Relaxed structures: Fm-3m Co2FeSi(111) on P-3m1 MgBr2(0001)

1 cell of Co2FeSi(111) on 1 of MgBr2(0001), with [1-10] along [11-20]; the film is strained by −3.2% and −3.2% in the plane and +3.5% along its normal. The learned potential PET-MAD placed the film on the substrate, for up to three pairs of terminations. DFT then relaxed up to 6 Å on each side of the interface, with the rest of the substrate held and the rest of the film rigid, and the same atoms of each slab alone.

The interface (6 Br, 8 Co, 4 Fe, 3 Mg and 4 Si atoms), relaxed in r2SCAN+rVV10:
25
Lattice="3.8236 0 0 -1.9118 3.3114 0 0 0 44.8" pbc="T T F"
Br 1.914 1.105 7.176
Mg 0 0.002 8.679
Br 0.003 2.209 10.174
Br 1.912 1.104 13.434
Mg 0 0 14.932
Br 0 2.208 16.429
Br 1.914 1.12 19.625
Mg 0.001 0.017 21.122
Br 0.002 2.225 22.622
Fe 0.009 2.232 25.347
Co 1.921 1.127 26.202
Si 0.008 0.024 26.758
Co 0.007 2.233 27.742
Fe 1.919 1.129 28.574
Co 0.007 0.025 29.387
Si 0.007 2.233 30.196
Co 1.92 1.128 31.015
Fe 0.008 0.024 31.85
Co 0.008 2.232 32.685
Si 1.92 1.128 33.52
Co 0.008 0.024 34.355
Fe 0.008 2.232 35.19
Co 1.92 1.128 36.025
Si 0.008 0.024 36.86
Co 0.008 2.232 37.695

The strained slab of Fm-3m Co2FeSi(111) alone (8 Co, 4 Fe and 4 Si atoms), relaxed in r2SCAN+rVV10:
16
Lattice="3.8236 0 0 -1.9118 3.3114 0 0 0 25.6" pbc="T T F"
Fe 0.009 2.237 6.689
Co 1.921 1.133 7.571
Si 0.008 0.03 8.126
Co 0.007 2.238 9.102
Fe 1.919 1.134 9.938
Co 0.008 0.03 10.756
Si 0.008 2.237 11.564
Co 1.92 1.133 12.383
Fe 0.009 0.029 13.217
Co 0.009 2.237 14.053
Si 1.92 1.133 14.888
Co 0.009 0.029 15.723
Fe 0.009 2.237 16.558
Co 1.92 1.133 17.392
Si 0.009 0.029 18.227
Co 0.009 2.237 19.062

The interface (6 Br, 8 Co, 4 Fe, 3 Mg and 4 Si atoms), relaxed in r2SCAN+rVV10:
25
Lattice="3.8236 0 0 -1.9118 3.3114 0 0 0 44.8" pbc="T T F"
Br 1.914 1.105 7.178
Mg 0 0.002 8.68
Br 0.003 2.209 10.175
Br 1.912 1.104 13.435
Mg 0 0 14.933
Br 0 2.208 16.43
Br 1.914 1.145 19.647
Mg 0.003 0.043 21.145
Br 0.002 2.252 22.648
Co 0.002 2.274 25.242
Fe 1.916 1.169 26.032
Co 0.004 0.065 26.862
Si 0.003 2.273 27.622
Co 1.914 1.171 28.495
Fe 0.003 0.067 29.29
Co 0.002 2.275 30.139
Si 1.914 1.171 30.931
Co 0.002 0.067 31.766
Fe 0.002 2.275 32.601
Co 1.914 1.171 33.436
Si 0.002 0.067 34.271
Co 0.002 2.275 35.106
Fe 1.914 1.171 35.941
Co 0.002 0.067 36.776
Si 0.002 2.275 37.611

The strained slab of Fm-3m Co2FeSi(111) alone (8 Co, 4 Fe and 4 Si atoms), relaxed in r2SCAN+rVV10:
16
Lattice="3.8236 0 0 -1.9118 3.3114 0 0 0 25.6" pbc="T T F"
Co 0.004 2.281 6.704
Fe 1.916 1.177 7.51
Co 0.004 0.073 8.316
Si 0.004 2.281 9.076
Co 1.916 1.177 9.959
Fe 0.004 0.074 10.739
Co 0.004 2.281 11.596
Si 1.915 1.178 12.383
Co 0.003 0.074 13.217
Fe 0.003 2.282 14.053
Co 1.915 1.178 14.888
Si 0.003 0.074 15.723
Co 0.003 2.282 16.558
Fe 1.915 1.178 17.392
Co 0.003 0.074 18.227
Si 0.003 2.282 19.062

The interface (6 Br, 8 Co, 4 Fe, 3 Mg and 4 Si atoms), relaxed in r2SCAN+rVV10:
25
Lattice="3.8236 0 0 -1.9118 3.3114 0 0 0 44.8" pbc="T T F"
Br 1.914 1.105 6.872
Mg 0 0.002 8.375
Br 0.003 2.209 9.87
Br 1.912 1.104 13.13
Mg 0 0 14.627
Br 0 2.208 16.125
Br 1.916 1.081 19.376
Mg 1.916 3.288 20.876
Br 0.005 2.184 22.377
Si 1.888 1.068 25.648
Co 1.887 3.276 26.378
Fe -0.026 2.173 27.004
Co 1.881 1.071 28.014
Si 1.881 3.279 28.745
Co -0.031 2.175 29.584
Fe 1.88 1.072 30.422
Co 1.88 3.279 31.228
Si -0.032 2.176 32.063
Co 1.88 1.072 32.898
Fe 1.88 3.279 33.733
Co -0.032 2.176 34.568
Si 1.88 1.072 35.403
Co 1.88 3.279 36.238
Fe -0.032 2.176 37.073
Co 1.88 1.072 37.908

The strained slab of Fm-3m Co2FeSi(111) alone (8 Co, 4 Fe and 4 Si atoms), relaxed in r2SCAN+rVV10:
16
Lattice="3.8236 0 0 -1.9118 3.3114 0 0 0 25.6" pbc="T T F"
Si 1.893 1.059 6.804
Co 1.892 3.267 7.531
Fe -0.021 2.164 8.16
Co 1.886 1.063 9.168
Si 1.886 3.27 9.899
Co -0.026 2.167 10.737
Fe 1.885 1.063 11.576
Co 1.885 3.271 12.383
Si -0.026 2.167 13.217
Co 1.885 1.063 14.053
Fe 1.885 3.271 14.888
Co -0.026 2.167 15.723
Si 1.885 1.063 16.558
Co 1.885 3.271 17.392
Fe -0.026 2.167 18.227
Co 1.885 1.063 19.062
